Relaxed structures: Pnma MoO3(100) on Pa-3 SrN2O6(100)

4 cells of MoO3(100) on 1 of SrN2O6(100), with [001] along [010]; the film is strained by +4.2% and −1.5% in the plane and −1.8% along its normal. The learned potential PET-MAD placed the film on the substrate, for up to three pairs of terminations. DFT then relaxed up to 6 Å on each side of the interface, with the rest of the substrate held and the rest of the film rigid, and the same atoms of each slab alone.

The interface (24 Mo, 20 N, 132 O and 10 Sr atoms), relaxed in r2SCAN+rVV10:
186
Lattice="7.684 0 0 0 7.684 0 0 0 53.76" pbc="T T F"
O 5.632 3.276 7.065
O 5.904 7.111 7.062
O 7.386 2.014 7.298
O 4.137 5.858 7.305
N 6.281 2.42 7.676
N 5.249 6.258 7.678
O 5.785 1.939 8.757
O 5.745 5.778 8.76
Sr 7.615 0.006 9
O 2.247 1.552 8.976
Sr 3.914 3.849 9.002
O 1.594 5.395 8.98
N 2.687 1.147 10.078
N 1.154 4.989 10.083
O 2.175 0.143 10.624
O 3.623 1.745 10.643
O 1.659 3.982 10.625
O 0.217 5.588 10.648
O 5.991 0.169 11.11
O 5.527 4.004 11.117
O 7.496 1.721 11.158
O 4.031 5.565 11.157
N 6.476 1.188 11.646
N 5.048 5.03 11.647
O 5.94 1.676 12.664
O 5.586 5.518 12.664
Sr 3.842 0 12.832
Sr 0 3.842 12.832
O 2.098 2.166 13.001
O 1.744 6.008 13.001
N 2.646 2.646 14.028
N 1.195 6.488 14.028
O 3.674 2.098 14.508
O 0.168 5.94 14.508
O 2.166 3.674 14.576
O 1.676 7.516 14.576
O 6.008 3.674 14.93
O 5.518 7.516 14.93
O 7.516 2.098 14.999
O 4.011 5.94 14.999
N 6.488 2.646 15.479
N 5.037 6.488 15.479
O 5.94 2.166 16.506
O 5.586 6.008 16.506
Sr 0 0 16.674
Sr 3.842 3.842 16.674
O 2.098 1.676 16.843
O 1.744 5.518 16.843
N 2.646 1.195 17.87
N 1.195 5.037 17.87
O 2.166 0.168 18.419
O 3.674 1.744 18.35
O 1.676 4.011 18.419
O 0.168 5.586 18.35
O 6.008 0.168 18.772
O 7.516 1.744 18.841
O 5.518 4.011 18.772
O 4.011 5.586 18.841
N 6.488 1.195 19.321
N 5.037 5.037 19.321
O 5.94 1.676 20.348
O 5.586 5.518 20.348
Sr 3.842 0 20.517
Sr 0 3.842 20.517
O 2.107 2.211 20.685
O 1.718 5.957 20.669
N 2.683 2.7 21.681
N 1.177 6.473 21.672
O 3.755 2.202 22.094
O 1.606 7.547 22.133
O 0.205 5.9 22.228
O 2.189 3.686 22.273
O 7.528 2.104 22.724
O 6.094 3.73 22.746
O 3.98 5.968 22.662
O 5.452 7.562 22.712
N 6.58 2.702 23.275
N 4.884 6.59 23.265
O 2.312 1.175 24.279
O 6.099 2.268 24.349
Sr 3.893 3.822 24.311
O 5.24 6.225 24.408
Sr 0.007 7.667 24.354
O 1.958 5.721 24.78
N 1.078 4.837 25.023
O 1.421 3.645 25.107
O 7.576 5.187 25.153
N 2.534 1.265 25.512
O 3.637 1.683 25.912
O 1.624 0.961 26.316
O 7.11 3.206 27.093
O 3.516 3.864 27.139
O 7.076 7.224 27.088
O 3.583 6.992 27.206
Mo 7.078 3.274 28.751
Mo 3.263 3.542 28.765
Mo 7.074 7.134 28.764
Mo 3.248 7.336 28.797
O 1.512 3.417 28.881
O 1.495 7.232 28.914
O 3.471 1.521 29.142
O 5.348 3.39 29.059
O 5.366 7.237 29.118
O 7.323 1.446 29.249
O 7.314 5.288 29.189
O 3.457 5.342 29.363
O 3.495 3.408 31.082
O 7.367 3.381 31.093
O 7.369 7.22 31.086
O 3.496 7.27 31.074
O 1.638 1.473 31.309
O 5.473 1.488 31.319
O 1.634 5.314 31.335
O 5.482 5.33 31.326
Mo 7.584 1.398 31.55
Mo 3.735 1.544 31.554
Mo 7.584 5.239 31.554
Mo 3.746 5.383 31.551
O 3.586 1.469 33.214
O 7.428 1.469 33.214
O 3.586 5.311 33.214
O 7.428 5.311 33.214
O 1.664 3.389 33.776
O 5.506 3.389 33.776
O 1.664 7.231 33.776
O 5.506 7.231 33.776
Mo 1.803 3.374 35.444
Mo 5.645 3.374 35.444
Mo 1.803 7.216 35.444
Mo 5.645 7.216 35.444
O 3.539 3.483 35.68
O 7.381 3.483 35.68
O 3.539 7.325 35.68
O 7.381 7.325 35.68
O 1.58 1.527 35.911
O 5.422 1.527 35.911
O 1.58 5.369 35.911
O 5.422 5.369 35.911
O 1.541 3.433 37.76
O 5.383 3.433 37.76
O 1.541 7.275 37.76
O 5.383 7.275 37.76
O 3.419 1.482 37.993
O 7.261 1.482 37.993
O 3.419 5.324 37.993
O 7.261 5.324 37.993
Mo 1.315 1.554 38.228
Mo 5.157 1.554 38.228
Mo 1.315 5.396 38.228
Mo 5.157 5.396 38.228
O 1.454 1.544 39.895
O 5.296 1.544 39.895
O 1.454 5.386 39.895
O 5.296 5.386 39.895
O 3.377 3.465 40.462
O 7.219 3.465 40.462
O 3.377 7.307 40.462
O 7.219 7.307 40.462
Mo 3.234 3.477 42.126
Mo 7.076 3.477 42.126
Mo 3.234 7.319 42.126
Mo 7.076 7.319 42.126
O 1.494 3.442 42.367
O 5.336 3.442 42.367
O 1.494 7.284 42.367
O 5.336 7.284 42.367
O 3.447 1.524 42.585
O 7.289 1.524 42.585
O 3.447 5.366 42.585
O 7.289 5.366 42.585
O 3.476 3.454 44.45
O 7.318 3.454 44.45
O 3.476 7.296 44.45
O 7.318 7.296 44.45
O 1.597 1.542 44.688
O 5.438 1.542 44.688
O 1.597 5.384 44.688
O 5.438 5.384 44.688
Mo 3.693 1.488 44.922
Mo 7.535 1.488 44.922
Mo 3.693 5.33 44.922
Mo 7.535 5.33 44.922
O 3.545 1.505 46.581
O 7.387 1.505 46.581
O 3.545 5.347 46.581
O 7.387 5.347 46.581

The strained slab of Pnma MoO3(100) alone (24 Mo and 72 O atoms), relaxed in r2SCAN+rVV10:
96
Lattice="7.684 0 0 0 7.684 0 0 0 33.6" pbc="T T F"
O 3.403 3.305 7.139
O 7.241 3.382 7.132
O 3.405 7.147 7.14
O 7.242 7.224 7.131
Mo 3.252 3.297 8.797
Mo 7.094 3.403 8.791
Mo 3.254 7.139 8.797
Mo 7.096 7.245 8.79
O 1.508 3.317 9.022
O 5.353 3.326 9.027
O 1.51 7.157 9.023
O 5.355 7.17 9.026
O 3.482 1.392 9.256
O 7.321 1.42 9.255
O 3.479 5.234 9.256
O 7.325 5.262 9.255
O 3.52 3.315 11.117
O 7.358 3.335 11.116
O 3.517 7.157 11.117
O 7.361 7.177 11.115
O 1.643 1.403 11.343
O 5.486 1.397 11.344
O 1.642 5.248 11.343
O 5.485 5.236 11.345
Mo 3.748 1.389 11.577
Mo 7.59 1.466 11.578
Mo 3.747 5.231 11.577
Mo 7.589 5.308 11.578
O 3.598 1.422 13.239
O 7.44 1.422 13.239
O 3.598 5.264 13.239
O 7.44 5.264 13.239
O 1.676 3.341 13.802
O 5.518 3.341 13.802
O 1.676 7.183 13.802
O 5.518 7.183 13.802
Mo 1.814 3.326 15.47
Mo 5.656 3.326 15.47
Mo 1.814 7.168 15.47
Mo 5.656 7.168 15.47
O 3.551 3.436 15.706
O 7.393 3.436 15.706
O 3.551 7.278 15.706
O 7.393 7.278 15.706
O 1.592 1.479 15.937
O 5.434 1.479 15.937
O 1.592 5.321 15.937
O 5.434 5.321 15.937
O 1.552 3.385 17.786
O 5.394 3.385 17.786
O 1.552 7.227 17.786
O 5.394 7.227 17.786
O 3.431 1.435 18.018
O 7.273 1.435 18.018
O 3.431 5.277 18.018
O 7.273 5.277 18.018
Mo 1.327 1.507 18.253
Mo 5.169 1.507 18.253
Mo 1.327 5.349 18.253
Mo 5.169 5.349 18.253
O 1.466 1.497 19.921
O 5.308 1.497 19.921
O 1.466 5.339 19.921
O 5.308 5.339 19.921
O 3.388 3.418 20.487
O 7.23 3.418 20.487
O 3.388 7.26 20.487
O 7.23 7.26 20.487
Mo 3.245 3.429 22.152
Mo 7.087 3.429 22.152
Mo 3.245 7.271 22.152
Mo 7.087 7.271 22.152
O 1.506 3.395 22.393
O 5.348 3.395 22.393
O 1.506 7.237 22.393
O 5.348 7.237 22.393
O 3.459 1.477 22.61
O 7.301 1.477 22.61
O 3.459 5.319 22.61
O 7.301 5.319 22.61
O 3.487 3.407 24.476
O 7.329 3.407 24.476
O 3.487 7.249 24.476
O 7.329 7.249 24.476
O 1.608 1.494 24.713
O 5.45 1.494 24.713
O 1.608 5.336 24.713
O 5.45 5.336 24.713
Mo 3.705 1.441 24.948
Mo 7.547 1.441 24.948
Mo 3.705 5.283 24.948
Mo 7.547 5.283 24.948
O 3.557 1.458 26.606
O 7.399 1.458 26.606
O 3.557 5.3 26.606
O 7.399 5.3 26.606
